Relaxed crystal structures

RuB2 (Pmmn), relaxed in r2SCAN+rVV10:
{"group": "Pmmn", "origin": 2, "cell": {"a": 4.638, "b": 2.861, "c": 4.034}, "sites": [["Ru", "2a", 0.25, 0.25, 0.1527], ["B", "4f", 0.0541, 0.25, 0.6376]]}

BeB2 (F-43m), relaxed in r2SCAN+rVV10:
{"group": "F-43m", "cell": {"a": 4.305}, "sites": [["B", "4a", 0, 0, 0], ["Be", "4c", 0.25, 0.25, 0.25], ["B", "4d", 0.75, 0.75, 0.75]]}

MnCoB4 (Pmn21), relaxed in r2SCAN+rVV10:
{"group": "Pmn2_1", "cell": {"a": 4.789, "b": 4.798, "c": 3.741}, "sites": [["Mn", "2a", 0, 0.7312, 0.123], ["Co", "2a", 0, 0.2292, 0.374], ["B", "4b", 0.1823, 0.0867, 0.8906], ["B", "4b", 0.1795, 0.5917, 0.6044]]}

Be2AlB6 (Immm), relaxed in r2SCAN+rVV10:
{"group": "Immm", "cell": {"a": 6.515, "b": 6.578, "c": 6.697}, "sites": [["B", "8l", 0, 0.1363, 0.2159], ["B", "8n", 0.1385, 0.2262, 0], ["B", "8m", 0.2245, 0, 0.1385], ["Al", "4h", 0, 0.2965, 0.5], ["Be", "4f", 0.2774, 0.5, 0], ["Be", "4j", 0.5, 0, 0.2967]]}

ThVB4 (Cmmm), relaxed in r2SCAN+rVV10:
{"group": "Cmmm", "cell": {"a": 7.455, "b": 9.589, "c": 3.684}, "sites": [["Th", "4i", 0, 0.3024, 0], ["V", "4g", 0.1638, 0, 0], ["B", "4h", 0.3671, 0, 0.5], ["B", "8q", 0.2208, 0.1543, 0.5], ["B", "4j", 0, 0.089, 0.5]]}

BeB2 (P63mc), relaxed in r2SCAN:
{"group": "P6_3mc", "cell": {"a": 3.007, "c": 5}, "sites": [["Be", "2a", 0, 0, 0.2], ["B", "2b", "1/3", "2/3", 0.0436], ["B", "2b", "1/3", "2/3", 0.4302]]}

Na2SiB3 (R-3m), relaxed in r2SCAN+rVV10:
{"group": "R-3m", "cell": {"a": 5.014, "c": 24.168}, "sites": [["Na", "6c", 0, 0, 0.3895], ["Na", "6c", 0, 0, 0.1338], ["Si", "6c", 0, 0, 0.2643], ["B", "18h", 0.8832, 0.1168, 0.0297]]}

Na2GeB3 (R-3m), relaxed in r2SCAN:
{"group": "R-3m", "cell": {"a": 5.069, "c": 24.345}, "sites": [["Na", "6c", 0, 0, 0.387], ["Na", "6c", 0, 0, 0.133], ["Ge", "6c", 0, 0, 0.2616], ["B", "18h", 0.8849, 0.1151, 0.0293]]}

KNaGeB3 (R-3m), relaxed in r2SCAN:
{"group": "R-3m", "cell": {"a": 5.093, "c": 28.264}, "sites": [["Na", "6c", 0, 0, 0.3778], ["K", "6c", 0, 0, 0.1259], ["Ge", "6c", 0, 0, 0.2713], ["B", "18h", 0.8854, 0.1146, 0.0254]]}

Na2GeB3 (R-3m), relaxed in r2SCAN+rVV10:
{"group": "R-3m", "cell": {"a": 5.056, "c": 24.245}, "sites": [["Na", "6c", 0, 0, 0.3875], ["Na", "6c", 0, 0, 0.1332], ["Ge", "6c", 0, 0, 0.2613], ["B", "18h", 0.8846, 0.1154, 0.0294]]}

Na2SnB3 (R-3m), relaxed in r2SCAN:
{"group": "R-3m", "cell": {"a": 5.295, "c": 25.486}, "sites": [["Na", "6c", 0, 0, 0.38], ["Na", "6c", 0, 0, 0.1296], ["Sn", "6c", 0, 0, 0.2577], ["B", "18h", 0.8901, 0.1099, 0.0281]]}
